Relaxed structures: LaNiBi

In LaNiBi, one Bi atom in 12 was replaced by In or Pb. All runs used one cell of 36 atoms, in which the atoms and the lattice relaxed.

LaNiBi (P63/mmc), relaxed in r2SCAN:
{"group": "P6_3/mmc", "cell": {"a": 4.512, "c": 17.055}, "sites": [["Bi", "4f", "1/3", "2/3", 0.6218], ["La", "2a", 0, 0, 0], ["La", "2b", 0, 0, 0.25], ["Ni", "4f", "1/3", "2/3", 0.1343]]}

LaNiBi (P63/mmc), relaxed in PBEsol:
{"group": "P6_3/mmc", "cell": {"a": 4.481, "c": 16.654}, "sites": [["Bi", "4f", "1/3", "2/3", 0.6213], ["La", "2a", 0, 0, 0], ["La", "2b", 0, 0, 0.25], ["Ni", "4f", "1/3", "2/3", 0.1353]]}

LaNiBi (P63/mmc), relaxed in HSE06:
{"group": "P6_3/mmc", "cell": {"a": 4.52, "c": 16.805}, "sites": [["Bi", "4f", "1/3", "2/3", 0.1223], ["La", "2a", 0, 0, 0], ["La", "2b", 0, 0, 0.25], ["Ni", "4f", "1/3", "2/3", 0.6301]]}

In substituting for Bi in LaNiBi (P63/mmc), 1 in 12, relaxed in r2SCAN:
{"group": "P31m", "cell": {"a": 7.829, "c": 16.962}, "sites": [["Bi", "1a", 0, 0, 0.8711], ["Bi", "2b", "1/3", "2/3", 0.6217], ["Bi", "2b", "1/3", "2/3", 0.8746], ["Bi", "3c", 0, 0.3335, 0.1209], ["Bi", "3c", 0, 0.3359, 0.3786], ["In", "1a", 0, 0, 0.6244], ["La", "3c", 0, 0.667, 0.2501], ["La", "3c", 0, 0.6671, 0.7457], ["La", "3c", 0, 0.6676, 0.9978], ["La", "3c", 0, 0.6727, 0.502], ["Ni", "1a", 0, 0, 0.1339], ["Ni", "1a", 0, 0, 0.3792], ["Ni", "2b", "1/3", "2/3", 0.1376], ["Ni", "2b", "1/3", "2/3", 0.3609], ["Ni", "3c", 0, 0.3262, 0.627], ["Ni", "3c", 0, 0.3327, 0.8784]]}

In substituting for Bi in LaNiBi (P63/mmc), 1 in 12, relaxed in PBEsol:
{"group": "P31m", "cell": {"a": 7.771, "c": 16.508}, "sites": [["Bi", "1a", 0, 0, 0.8637], ["Bi", "2b", "1/3", "2/3", 0.6199], ["Bi", "2b", "1/3", "2/3", 0.8736], ["Bi", "3c", 0, 0.3395, 0.119], ["Bi", "3c", 0, 0.3406, 0.3796], ["In", "1a", 0, 0, 0.6295], ["La", "3c", 0, 0.6585, 0.7459], ["La", "3c", 0, 0.6715, 0.9975], ["La", "3c", 0, 0.6731, 0.2493], ["La", "3c", 0, 0.6749, 0.5013], ["Ni", "1a", 0, 0, 0.1292], ["Ni", "1a", 0, 0, 0.3798], ["Ni", "2b", "1/3", "2/3", 0.1571], ["Ni", "2b", "1/3", "2/3", 0.3406], ["Ni", "3c", 0, 0.327, 0.6214], ["Ni", "3c", 0, 0.3311, 0.8914]]}

In substituting for Bi in LaNiBi (P63/mmc), 1 in 12, relaxed in HSE06:
{"group": "P31m", "cell": {"a": 7.85, "c": 16.663}, "sites": [["Bi", "1a", 0, 0, 0.8694], ["Bi", "2b", "1/3", "2/3", 0.6212], ["Bi", "2b", "1/3", "2/3", 0.8784], ["Bi", "3c", 0, 0.3335, 0.1219], ["Bi", "3c", 0, 0.3344, 0.3786], ["In", "1a", 0, 0, 0.6289], ["La", "3c", 0, 0.6596, 0.7473], ["La", "3c", 0, 0.6665, 0.2508], ["La", "3c", 0, 0.6685, 0.9989], ["La", "3c", 0, 0.6712, 0.5027], ["Ni", "1a", 0, 0, 0.1273], ["Ni", "1a", 0, 0, 0.3829], ["Ni", "2b", "1/3", "2/3", 0.1296], ["Ni", "2b", "1/3", "2/3", 0.3707], ["Ni", "3c", 0, 0.3285, 0.6279], ["Ni", "3c", 0, 0.3334, 0.8692]]}

Pb substituting for Bi in LaNiBi (P63/mmc), 1 in 12, relaxed in r2SCAN:
{"group": "P31m", "cell": {"a": 7.825, "c": 17.016}, "sites": [["Bi", "1a", 0, 0, 0.8782], ["Bi", "2b", "1/3", "2/3", 0.6222], ["Bi", "2b", "1/3", "2/3", 0.877], ["Bi", "3c", 0, 0.3334, 0.1219], ["Bi", "3c", 0, 0.3345, 0.3781], ["La", "3c", 0, 0.6665, 0.9994], ["La", "3c", 0, 0.6674, 0.2505], ["La", "3c", 0, 0.6691, 0.5014], ["La", "3c", 0, 0.6698, 0.7481], ["Ni", "1a", 0, 0, 0.1326], ["Ni", "1a", 0, 0, 0.3696], ["Ni", "2b", "1/3", "2/3", 0.1322], ["Ni", "2b", "1/3", "2/3", 0.3661], ["Ni", "3c", 0, 0.3328, 0.6316], ["Ni", "3c", 0, 0.3333, 0.8703], ["Pb", "1a", 0, 0, 0.6211]]}

Pb substituting for Bi in LaNiBi (P63/mmc), 1 in 12, relaxed in PBEsol:
{"group": "P31m", "cell": {"a": 7.771, "c": 16.609}, "sites": [["Bi", "1a", 0, 0, 0.8781], ["Bi", "2b", "1/3", "2/3", 0.6223], ["Bi", "2b", "1/3", "2/3", 0.8778], ["Bi", "3c", 0, 0.3335, 0.1214], ["Bi", "3c", 0, 0.3346, 0.3787], ["La", "3c", 0, 0.6669, 0.9997], ["La", "3c", 0, 0.6675, 0.2505], ["La", "3c", 0, 0.6682, 0.5014], ["La", "3c", 0, 0.6685, 0.7485], ["Ni", "1a", 0, 0, 0.1329], ["Ni", "1a", 0, 0, 0.3712], ["Ni", "2b", "1/3", "2/3", 0.1343], ["Ni", "2b", "1/3", "2/3", 0.3645], ["Ni", "3c", 0, 0.3328, 0.6303], ["Ni", "3c", 0, 0.3334, 0.869], ["Pb", "1a", 0, 0, 0.6214]]}

Pb substituting for Bi in LaNiBi (P63/mmc), 1 in 12, relaxed in HSE06:
{"group": "P31m", "cell": {"a": 7.829, "c": 16.822}, "sites": [["Bi", "1a", 0, 0, 0.8781], ["Bi", "2b", "1/3", "2/3", 0.6222], ["Bi", "2b", "1/3", "2/3", 0.877], ["Bi", "3c", 0, 0.3335, 0.1221], ["Bi", "3c", 0, 0.3344, 0.3772], ["La", "3c", 0, 0.6667, 0.9992], ["La", "3c", 0, 0.6677, 0.2504], ["La", "3c", 0, 0.6688, 0.5012], ["La", "3c", 0, 0.6697, 0.7479], ["Ni", "1a", 0, 0, 0.1293], ["Ni", "1a", 0, 0, 0.3741], ["Ni", "2b", "1/3", "2/3", 0.1289], ["Ni", "2b", "1/3", "2/3", 0.3709], ["Ni", "3c", 0, 0.3333, 0.8714], ["Ni", "3c", 0, 0.3341, 0.6305], ["Pb", "1a", 0, 0, 0.6209]]}
